Relaxed structures: amorphous Fe66B22Nb12

A learned potential made each cell by melting and quenching, and DFT then relaxed it at 0 K.

A cell of the glass, with its volume free (22 B, 66 Fe and 12 Nb atoms), relaxed in r2SCAN:
100
Lattice="10.3712 0 0 0 10.3712 0 0 0 10.3712" pbc="T T T"
Nb 8.645 9.066 0.167
Fe 8.48 1.36 0.309
Fe 9.349 5.205 0.337
B 6.433 1.824 0.445
Fe 0.486 0.612 0.562
Fe 6.817 5.433 0.629
Fe 5.979 10.085 0.571
Fe 2.817 3.881 0.91
Fe 2.99 0.026 1.019
Fe 0.063 2.969 1.14
B 0.881 4.881 1.11
Nb 4.374 6.162 1.072
Fe 0.121 7.032 1.223
Fe 5.356 3.624 1.31
B 4.613 8.558 1.386
Nb 7.915 3.513 1.818
B 8.441 6.195 1.902
Fe 2.531 8.177 1.985
Nb 6.668 7.652 2.177
Fe 2.077 5.976 2.35
Fe 6.492 1.46 2.411
B 8.973 7.966 2.371
Fe 1.495 1.548 2.505
Fe 3.923 2.09 2.47
Fe 7.799 9.841 2.492
Nb 0.417 9.431 2.56
Fe 9.959 4.976 2.836
Fe 5.134 10.025 2.848
Fe 1.651 3.777 2.904
Nb 9.278 1.311 3.161
B 5.827 3.211 3.301
Fe 6.666 5.257 3.36
Fe 4.387 7.766 3.471
Nb 4.078 4.829 3.616
Fe 2.962 0.121 3.701
Fe 0.524 7.221 3.83
Fe 8.604 6.571 3.985
B 2.618 6.891 4.087
B 6.434 9.043 4.127
Fe 7.618 2.823 4.384
Fe 8.605 8.863 4.562
Fe 6.902 0.548 4.709
Fe 10.356 3.176 4.658
Fe 0.739 0.623 4.829
Fe 4.846 1.869 4.806
Fe 2.465 2.523 4.763
B 10.077 5.344 4.852
Fe 6.353 7.187 4.869
B 5.871 3.816 5.01
Fe 1.718 5.241 4.976
B 0.206 9.053 5.012
Fe 2.175 8.65 5.074
Fe 4.677 9.508 5.26
B 5.607 5.437 5.511
Nb 7.928 4.951 5.81
Fe 3.835 4.292 6.022
B 8.06 7.394 6
Fe 2.787 0.652 6.095
B 8.988 2.743 6.111
Nb 3.989 6.955 6.097
Fe 8.915 0.574 6.293
B 1.838 3.72 6.311
Nb 10.357 7.06 6.353
Fe 6.758 9.101 6.416
Fe 6.81 2.415 6.607
B 3.231 9.202 6.824
Fe 10.313 4.471 6.87
Fe 0.87 9.564 7.045
Fe 4.878 0.715 7.152
Nb 0.771 1.938 7.232
Fe 5.756 4.451 7.424
Fe 6.54 6.809 7.426
Fe 2.126 5.337 7.628
Fe 3.329 2.679 7.685
Fe 8.827 8.655 7.692
Fe 2.244 7.817 8.002
Fe 8.768 2.534 8.118
Fe 4.886 8.828 8.055
B 5.406 2.485 8.206
Fe 8.388 4.916 8.42
Fe 2.677 0.055 8.631
Nb 6.998 0.569 8.6
B 7.011 8.616 8.638
Fe 4.213 6.36 8.651
Fe 9.862 0.235 8.754
Fe 0.052 6.748 8.917
B 6.218 5.59 9.127
Fe 0.5 4.082 9.243
B 2.508 4.091 9.21
Fe 4.475 4.07 9.447
Fe 6.836 3.299 9.527
Fe 8.016 6.93 9.527
B 10.241 2.119 9.577
Fe 4.544 1.479 9.865
Fe 2.05 2.092 9.872
B 8.958 3.336 9.992
Fe 5.826 7.741 10.004
Fe 3.509 8.416 10.016
Fe 1.087 8.776 10.049
Fe 2.073 6.144 10.109

A cell of the glass, with its volume free (22 B, 66 Fe and 12 Nb atoms), relaxed in r2SCAN:
100
Lattice="10.3779 0 0 0 10.3779 0 0 0 10.3779" pbc="T T T"
Nb 0.73 6.596 0.244
B 6.256 1.074 0.378
Fe 9.52 4.663 0.422
Fe 6.502 7.923 0.53
Fe 3.769 1.772 0.608
Fe 2.603 8.425 0.74
Nb 7.911 2.566 0.932
B 10.295 2.717 0.857
Fe 3.255 6.104 0.886
Fe 1.48 4.225 1.041
B 6.093 4.175 1.012
Fe 4.767 9.936 1.313
Fe 0.298 8.804 1.398
Fe 2.06 0.251 1.541
B 4.496 7.828 1.535
Fe 4.065 3.945 1.756
Fe 5.529 6.021 1.763
Fe 7.056 0.025 2.006
Fe 8.437 8.411 2.016
Nb 8.038 5.774 2.149
Fe 5.667 2.04 2.219
B 0.082 5.377 2.167
Nb 9.807 0.72 2.266
Fe 1.546 2.348 2.412
B 9.97 7.019 2.544
Fe 1.652 6.82 2.619
Fe 9.67 3.528 2.792
Fe 6.575 4.06 3.051
Fe 6.067 8.093 3.051
Fe 3.663 1.352 3.272
Nb 3.107 9.004 3.258
Fe 2.072 4.59 3.383
Fe 3.943 6.406 3.398
Fe 5.636 10.209 3.953
Nb 7.751 1.803 4.062
Nb 0.145 8.63 4.096
Fe 8.034 9.608 4.061
Fe 10.33 5.484 4.199
Fe 1.594 0.687 4.269
B 2.33 2.763 4.325
Fe 8.341 7.16 4.288
Nb 4.585 3.748 4.532
Fe 6.111 6.233 4.663
B 5.006 1.498 4.874
Fe 2.068 6.934 4.999
B 3.848 0.005 5.127
Fe 0.239 2.73 5.091
Nb 8.115 4.391 5.134
Fe 9.812 0.445 5.273
Fe 4.371 8.284 5.27
Fe 6.614 8.486 5.7
Fe 2.009 4.367 5.834
B 8.719 8.608 5.769
Fe 3.936 5.792 5.869
Fe 3.08 1.747 5.969
Fe 10.131 6.861 5.961
Fe 2.039 9.34 5.963
Fe 6.344 2.598 6.084
B 1.104 0.847 6.426
B 8.612 2.304 6.38
B 6.067 4.95 6.397
Fe 7.83 0.183 6.489
Fe 5.528 0.452 6.607
B 3.13 7.597 6.795
Fe 9.904 4.364 6.949
B 1.435 7.428 6.921
Nb 7.89 6.525 7.155
Fe 5.163 7.082 7.343
Nb 10.143 9.191 7.436
Fe 4.489 3.929 7.512
Fe 3.893 9.499 7.498
Fe 1.575 2.738 7.58
Fe 9.923 1.327 7.831
Fe 7.405 3.753 7.865
B 1.788 0.367 7.975
B 5.668 2.079 7.972
B 6.097 5.363 8.122
Fe 6.792 8.835 8.231
Fe 2.877 5.998 8.28
Fe 0.103 6.733 8.278
Fe 3.651 1.758 8.372
Fe 7.576 1.42 8.606
Fe 2.004 8.32 8.676
B 9.159 5.224 8.791
Fe 0.971 4.594 8.897
B 6.424 6.879 9.047
Fe 9.443 3.157 9.091
Fe 5.415 0.184 9.205
Fe 4.488 8.018 9.636
B 10.191 8.422 9.593
Fe 3.146 3.839 9.666
Fe 4.919 5.478 9.75
Fe 3.065 10.262 9.672
Fe 5.584 2.939 9.843
Fe 8.519 7.205 9.761
Fe 0.657 10.205 9.822
Fe 1.448 2.009 9.945
Fe 7.343 5.072 9.921
B 9.698 1.389 10.181
Nb 8.338 9.904 10.15

A cell of the glass, with its volume free (22 B, 66 Fe and 12 Nb atoms), relaxed in r2SCAN:
100
Lattice="10.3764 0 0 0 10.3764 0 0 0 10.3764" pbc="T T T"
Fe 2.562 0.914 0.164
Fe 10.371 3.76 0.165
B 4.786 1.2 0.3
Fe 5.208 3.334 0.345
Nb 6.175 5.768 0.258
B 0.439 1.358 0.367
Fe 6.755 0.238 0.67
Fe 2.994 6.331 0.734
Fe 1.243 8.865 0.727
B 6.872 2.325 0.767
Fe 9.411 10.056 0.864
Fe 0.372 6.509 1.008
B 4.807 7.381 1.01
Fe 8.372 7.827 1.187
B 3.726 2.256 1.268
B 1.669 4.765 1.256
Fe 8.515 5.131 1.281
Nb 3.844 9.391 1.362
Nb 8.946 2.216 1.756
Fe 1.569 2.652 1.802
Fe 0.963 0.354 2.137
B 2.1 7.699 2.121
Fe 6.636 3.882 2.274
Fe 0.017 4.541 2.526
Fe 6.186 8.421 2.472
B 9.26 6.56 2.609
Nb 5.619 1.515 2.679
Nb 3.978 4.108 2.716
Fe 7.787 10.136 2.668
Fe 3.12 1.203 2.995
Fe 1.814 5.919 3.108
Fe 0.159 8.106 3.057
Fe 7.279 5.992 3.23
Nb 4.149 7.114 3.239
B 8.449 4.11 3.276
Fe 2.208 9.274 3.594
Fe 7.614 2.178 3.865
Fe 8.128 8.031 3.935
Fe 4.715 9.879 4.005
Nb 9.721 0.146 4.111
Fe 9.893 2.864 4.179
Fe 1.755 3.686 4.191
B 5.752 3.358 4.341
Fe 1.474 1.398 4.511
Fe 9.718 5.715 4.492
Fe 5.649 5.439 4.807
Fe 7.04 10.235 4.945
B 3.067 0.221 5.044
Fe 1.47 7.273 5.062
Fe 3.854 2.44 5.177
Fe 3.35 5.373 5.172
Fe 5.931 8.122 5.431
B 8.391 1.505 5.542
B 1.265 5.334 5.475
Fe 3.558 8.296 5.505
Fe 9.718 8.139 5.588
Nb 8.02 3.928 5.777
B 0.05 4.159 5.927
Fe 1.189 9.735 5.873
Fe 6.144 1.927 5.978
Fe 7.759 6.552 5.98
B 7.795 8.594 6.259
Fe 4.583 0.117 6.44
Nb 0.037 1.936 6.615
Fe 5.164 4.099 6.63
Fe 9.047 10.139 6.707
Fe 2.394 1.141 6.825
Fe 10.297 6.032 7.05
Fe 4.846 6.55 6.98
Nb 2.154 3.9 7.076
B 0.794 8.071 7.072
Fe 2.404 6.467 7.206
B 4.897 8.62 7.372
Fe 6.626 9.981 7.418
Fe 8.001 1.699 7.539
Fe 2.772 8.907 7.581
B 6.727 3.21 7.742
Fe 7.131 5.34 7.916
Fe 9.112 7.948 7.984
Fe 9.64 3.936 8.147
Fe 6.688 7.656 8.106
Nb 4.22 2.284 8.348
B 2.8 0.384 8.591
Nb 0.519 10.093 8.733
Fe 4.024 5.137 8.795
B 5.791 4.062 8.892
Fe 1.34 2.3 9.013
Fe 1.183 7.549 9.056
Fe 6.42 1.57 9.178
Fe 4.75 9.985 9.165
Fe 1.334 5.25 9.288
Fe 4.097 7.596 9.291
Fe 8.107 9.711 9.261
Fe 9.186 1.682 9.452
Fe 9.089 6.067 9.473
B 2.643 9.306 9.617
Fe 7.727 3.64 9.839
B 9.817 8.266 10.026
Fe 2.853 3.719 10.329
Fe 6.299 8.393 10.371

A cell of the glass, with its volume free (22 B, 66 Fe and 12 Nb atoms), relaxed in r2SCAN:
100
Lattice="10.3737 0 0 0 10.3737 0 0 0 10.3737" pbc="T T T"
Fe 1.485 10.019 0.044
Fe 1.564 2.024 0.088
Fe 6.956 3.004 0.206
Fe 8.993 5.206 0.236
Fe 0.876 7.737 0.158
Fe 4.618 4.138 0.591
Nb 9.271 1.4 0.786
Nb 2.737 5.926 0.838
Fe 4.652 1.291 0.974
Fe 8.785 7.47 0.959
Fe 6.638 5.576 1.159
Fe 0.553 3.814 1.413
Fe 4.847 7.478 1.435
Nb 3.03 9.109 1.684
Fe 7.902 9.624 1.673
B 5.573 9.695 1.723
Fe 2.812 2.817 1.98
Fe 8.344 3.657 1.986
Fe 0.3 6.332 2.018
Fe 10.372 9.244 2.057
Fe 6.818 1.248 2.21
Fe 1.571 0.817 2.302
B 8.503 5.894 2.341
B 3.773 4.467 2.396
Nb 5.765 3.366 2.772
B 3.279 7.049 2.923
Nb 6.798 7.684 2.884
Fe 9.945 1.764 3.104
Fe 2.072 5.265 3.249
Fe 4.832 5.871 3.27
Fe 4.28 0.714 3.418
B 6.243 9.952 3.401
B 1.257 3.199 3.542
Fe 1.619 7.941 3.541
Fe 9.906 4.474 3.557
B 2.462 9.918 3.765
Fe 7.339 5.178 3.902
Fe 4.409 8.57 3.923
Fe 8.379 10.282 3.895
Fe 7.976 2.617 4.124
Nb 9.259 7.433 4.091
Fe 0.342 9.925 4.421
Nb 3.573 3.641 4.535
Fe 2.105 1.466 4.605
B 0.787 6.293 4.637
Fe 6.232 1.209 4.853
Fe 5.754 6.584 5.244
Fe 10.251 2.437 5.316
B 8.592 4.177 5.329
B 9.762 5.443 5.324
Fe 1.335 4.381 5.43
Fe 6.819 8.982 5.427
B 0.863 8.006 5.512
Fe 6.081 3.864 5.705
Nb 2.914 6.618 5.704
Fe 2.62 9.292 5.663
B 4.678 8.192 5.932
Fe 8.61 0.559 6.161
Fe 4.29 2.123 6.305
Fe 9.327 8.691 6.316
Fe 4.661 10.163 6.294
B 2.73 0.863 6.477
Nb 7.907 6.16 6.523
Fe 0.712 0.352 6.589
Fe 7.965 2.765 6.693
Fe 0.28 6.497 6.836
Fe 3.442 4.175 7.116
Fe 9.891 4.22 7.109
Fe 6.365 0.935 7.336
Fe 1.599 2.597 7.276
B 9.859 2.096 7.364
B 1.512 4.854 7.48
Fe 5.327 5.57 7.463
Fe 6.039 7.887 7.537
Fe 3.82 8.376 7.871
B 9.556 9.927 7.918
Nb 1.219 8.612 8.059
Fe 7.609 9.394 8.109
Fe 7.505 4.191 8.435
Fe 2.685 6.32 8.417
B 5.426 9.813 8.356
B 9.091 5.51 8.48
Nb 5.243 2.851 8.644
Nb 3.283 0.762 8.706
Fe 8.293 1.423 8.687
Fe 9.255 7.599 8.723
Fe 0.365 0.925 8.842
B 4.112 4.948 9.087
Fe 7.269 6.402 9.211
Fe 9.846 3.315 9.286
Fe 2.322 3.933 9.359
Fe 0.582 5.677 9.362
B 5.865 4.908 9.542
Fe 4.867 6.8 9.629
B 2.918 7.982 9.831
Fe 6.493 0.469 10.025
Fe 9.325 9.566 9.976
Fe 4.499 9.343 10.078
B 3.52 2.55 10.288
Fe 6.762 8.398 10.316
